Relaxed surfaces of NiAgVO4 (Pnma)

Miller indices refer to the conventional cell with roughly a = 9.4 Å, b = 6.6 Å, c = 5.3 Å. A slab's termination, or an adsorbate's site, needn't be the most stable one. Unless it was free, the lattice is the bulk crystal's, which may come from another functional.

A (110) slab (8 Ag, 8 Ni, 32 O and 8 V atoms), relaxed in r2SCAN+U:
56
Lattice="5.2949 0 0 0 11.449 0 0 0 26.2911" pbc="T T F"
O 0.502 10.531 7.239
O 4.184 3.167 8.569
Ag 2.653 5.373 8.584
O 3.728 0.241 8.672
V 0.051 11.049 8.685
O 5.013 5.889 8.753
Ni 2.729 1.897 9.191
O 1.101 0.842 9.282
Ag 2.606 9.87 9.336
V 5.126 4.258 9.439
Ni 0.053 7.643 9.532
O 1.495 3.72 9.717
O 1.972 7.23 9.815
O 0.29 9.574 9.8
O 4.317 4.374 10.927
Ag 0.019 1.666 11.091
O 2.973 1.852 11.217
O 4.296 7.77 11.254
V 2.61 7.306 11.408
O 3.58 10.575 11.506
Ni 2.659 3.781 11.817
Ni 0.024 9.615 11.84
V 2.749 0.397 12.22
O 1.689 8.485 12.163
Ag 0.066 5.824 12.303
O 2.355 5.808 12.308
O 0.953 3.133 12.632
O 1.078 11.361 12.55
O 3.6 0.679 13.649
O 3.726 3.901 13.732
Ag 2.714 9.437 13.979
O 5.002 9.453 13.973
V 0.102 3.415 14.061
O 4.337 6.776 14.119
Ni 2.672 5.646 14.442
Ni 0.011 0.03 14.467
O 0.932 4.686 14.776
V 5.257 7.955 14.874
O 1.649 7.491 15.028
O 0.326 1.96 15.065
Ag 2.666 2.146 15.19
O 1.669 10.887 15.355
O 2.937 5.687 16.482
O 4.619 8.032 16.466
O 4.143 0.092 16.563
Ni 2.7 7.618 16.75
V 2.479 11.003 16.842
Ag 5.254 5.391 16.946
O 3.748 2.97 16.999
Ni 0.082 1.915 17.091
O 2.366 9.372 17.529
O 1.081 3.571 17.61
V 2.699 4.212 17.596
O 1.537 0.645 17.712
Ag 0.006 9.888 17.697
O 3.15 4.73 19.043

A (001) slab (8 Ag, 8 Ni, 32 O and 8 V atoms), relaxed in r2SCAN+U:
56
Lattice="6.6181 0 0 0 9.3424 0 0 0 25.5682" pbc="T T F"
O 1.666 5.919 7.427
O 5.709 3.698 7.648
Ag 1.173 3.533 7.865
O 3.154 2.961 8.122
O 5.043 1.003 8.464
Ag 5.055 5.753 8.607
V 4.698 2.789 8.661
V 1.727 6.479 8.953
O 1.721 8.338 8.972
Ni 3.519 9.254 9.072
Ni 6.539 9.258 9.09
O 0.385 5.881 9.846
O 3.12 5.896 9.777
O 5.018 8.19 9.906
O 4.866 3.508 10.28
O 0.418 1.127 10.494
O 3.092 1.124 10.504
O 1.731 3.52 11.117
V 1.758 1.782 11.316
Ni 3.449 4.615 11.29
Ag 1.61 8.016 11.432
Ag 5.089 1.487 11.535
Ni 0.13 4.751 11.483
V 4.962 7.641 11.611
O 5.033 5.885 11.771
O 3.617 8.233 12.443
O 6.234 8.317 12.479
O 1.52 5.864 12.622
O 1.789 1.193 12.947
O 3.693 3.646 13.09
O 6.31 3.562 13.126
O 4.894 1.214 13.797
V 4.965 2.97 13.957
Ag 4.839 6.158 14.033
Ni 3.179 0.08 14.086
Ag 1.699 3.345 14.136
V 1.551 6.453 14.252
Ni 6.478 9.286 14.278
O 1.578 8.192 14.451
O 0.217 5.795 15.064
O 2.891 5.798 15.074
O 5.062 8.179 15.288
O 2.924 1.21 15.722
O 4.909 3.519 15.662
O 0.189 1.224 15.791
Ni 3.388 4.587 16.478
Ni 6.408 4.583 16.496
V 1.582 1.808 16.615
O 1.588 3.667 16.596
V 5.229 7.46 16.908
Ag 4.872 1.082 16.961
O 4.884 5.674 17.104
O 0.155 7.632 17.446
Ag 2.136 8.204 17.703
O 4.218 8.369 17.92
O 1.644 1.248 18.141

A (201) slab (12 Ag, 12 Ni, 48 O and 12 V atoms), relaxed in r2SCAN+U:
84
Lattice="6.6181 0 0 0 14.1218 0 0 0 25.0687" pbc="T T F"
O 5.718 9.717 6.891
O 0.825 7.278 7.275
O 3.612 7.827 7.422
Ag 1.1 10.123 7.523
O 3.229 10.728 7.568
V 4.389 9.407 7.797
Ni 3.328 12.59 7.822
Ag 5.679 6.445 8.172
V 2.11 7.277 8.322
O 4.698 13.71 8.343
O 1.498 3.06 8.484
Ag 1.556 0.994 8.87
O 2.341 5.731 8.939
O 1.783 12.925 8.877
O 4.769 2.458 9
Ni 3.156 3.879 9.107
Ni 6.454 3.564 9.181
O 4.898 9.222 9.408
V 4.795 0.814 9.631
O 1.783 8.485 9.557
O 4.986 5 9.701
Ag 5.073 12.024 10.007
O 0.39 10.939 10.313
V 1.687 12.037 10.395
O 6.178 0.536 10.563
O 3.033 11.049 10.602
O 3.51 0.558 10.67
Ni 0.083 9.018 10.778
Ni 3.345 9.057 10.851
O 2.907 3.44 10.992
O 6.375 7.062 11.037
O 0.234 3.433 11.097
O 3.741 7.103 11.114
V 5.033 6.036 11.181
Ag 1.743 6.056 11.375
O 1.54 13.059 11.814
Ag 4.843 2.906 11.904
O 5.039 9.614 11.917
V 1.613 3.145 12.028
O 1.704 8.887 12.318
O 4.952 12.601 12.388
Ni 6.485 14.096 12.492
Ni 3.176 0.029 12.58
O 1.641 1.523 12.683
O 5.012 5.237 12.754
V 4.924 10.979 13.043
O 1.728 4.511 13.154
Ag 1.536 11.219 13.168
O 4.849 1.065 13.257
Ag 5.053 8.068 13.696
V 1.724 8.088 13.892
O 0.433 7.022 13.959
O 3.066 7.062 14.036
O 3.545 10.692 13.975
O 6.219 10.684 14.079
Ni 0.036 5.068 14.221
Ni 3.391 5.106 14.294
O 0.202 13.567 14.401
O 6.341 3.075 14.469
O 2.87 13.589 14.508
V 4.996 2.087 14.676
O 3.698 3.185 14.757
Ag 1.763 2.101 15.068
O 1.679 9.124 15.371
V 1.487 13.311 15.44
O 5.092 5.638 15.515
O 1.59 4.901 15.663
Ni 3.147 10.563 15.891
Ni 6.467 10.244 15.965
O 5.652 8.393 16.131
O 1.461 11.667 16.072
O 5.092 1.2 16.195
Ag 4.867 13.13 16.202
O 4.809 11.065 16.588
O 1.39 0.415 16.729
V 5.421 6.847 16.749
Ag 2.369 7.676 16.901
Ni 0.019 1.533 17.251
V 1.083 4.717 17.275
O 6.542 3.396 17.504
Ag 4.413 4.002 17.547
O 0.304 6.297 17.649
O 4.137 6.847 17.796
O 2.413 4.408 18.179

A (301) slab (16 Ag, 16 Ni, 64 O and 16 V atoms), relaxed in r2SCAN+U:
112
Lattice="6.6181 0 0 0 18.4284 0 0 0 26.1436" pbc="T T F"
O 5.027 14.622 7.429
O 4.945 5.22 7.693
O 0.837 12.409 7.811
O 1.678 3.954 7.977
Ag 5.4 12.339 8.032
O 3.382 11.998 8.325
Ag 4.986 3.124 8.572
O 4.957 7.915 8.778
V 5.049 15.481 8.8
O 3.626 16.516 8.836
O 6.466 16.528 8.797
O 0.277 1.787 8.924
Ag 1.718 15.209 8.94
O 3.083 1.79 8.951
V 1.895 11.98 9.003
V 1.675 2.803 9.126
Ag 1.606 5.984 9.094
V 4.935 6.111 9.072
Ni 6.511 9.15 9.294
O 1.656 10.153 9.328
Ni 0.094 18.345 9.339
Ni 3.328 18.343 9.331
Ni 3.446 9.158 9.358
O 3.583 5.628 10.026
O 6.261 5.593 10.045
O 5.001 10.172 9.97
O 5.101 14.344 10.185
O 5.013 0.307 10.294
O 1.833 13.299 10.291
O 1.72 17.979 10.479
O 1.641 3.593 10.767
O 0.382 8.165 10.872
O 3.032 8.253 11.025
O 4.985 3.093 11.364
Ni 3.535 13.822 11.41
V 5.086 10.841 11.61
O 6.451 11.821 11.57
Ni 0.126 13.768 11.573
Ag 5.089 16.79 11.561
V 4.994 1.397 11.73
Ni 6.603 4.548 11.695
Ni 3.245 4.596 11.699
O 3.753 11.884 11.734
O 0.458 15.735 11.7
O 3.073 15.76 11.719
Ag 5.032 7.571 11.801
V 1.753 16.789 11.831
Ag 1.69 1.629 11.88
V 1.663 7.755 11.892
Ag 1.8 10.75 11.915
O 1.65 6.019 12.164
O 3.676 0.919 12.673
O 6.314 0.923 12.67
O 4.908 5.462 12.718
O 5.146 9.697 12.904
O 5.068 14.181 12.853
O 1.472 13.295 13.239
O 1.55 8.812 13.29
O 1.71 17.53 13.426
O 0.305 3.641 13.474
O 2.942 3.645 13.47
O 4.968 16.973 13.98
Ag 4.819 12.243 14.229
Ag 4.928 2.935 14.264
V 4.865 6.204 14.312
V 4.955 15.238 14.251
Ag 1.586 15.422 14.343
Ni 0.015 0.016 14.448
V 1.624 3.167 14.413
O 3.545 7.233 14.425
O 6.161 7.257 14.443
O 2.865 11.109 14.41
Ni 3.373 18.397 14.444
V 1.532 12.151 14.534
Ag 1.529 6.202 14.582
Ni 6.492 9.225 14.57
O 0.167 11.172 14.573
Ni 3.083 9.171 14.734
O 1.633 1.471 14.779
O 3.586 14.739 15.119
O 6.236 14.828 15.272
O 4.977 0.971 15.377
O 4.898 5.013 15.665
O 1.606 4.257 15.849
O 4.785 9.693 15.853
O 1.517 8.649 15.959
O 0.357 17.4 16.099
O 3.035 17.364 16.118
O 1.617 12.821 16.174
Ni 3.29 4.649 16.813
Ni 6.524 4.647 16.805
O 4.962 12.839 16.816
Ni 0.107 13.843 16.85
Ni 3.172 13.835 16.785
V 4.943 1.762 17.018
Ag 5.012 17.008 17.05
V 4.723 11.012 17.14
V 1.683 16.882 17.071
O 3.535 2.774 17.192
O 6.341 2.777 17.219
Ag 4.9 7.783 17.204
O 0.152 6.464 17.346
O 2.992 6.477 17.307
V 1.569 7.512 17.344
O 1.661 15.077 17.365
Ag 1.632 1.44 17.572
O 3.236 10.994 17.818
Ag 1.218 10.654 18.112
O 4.94 0.611 18.167
O 5.781 10.583 18.332
O 1.673 17.772 18.451
O 1.591 8.37 18.715
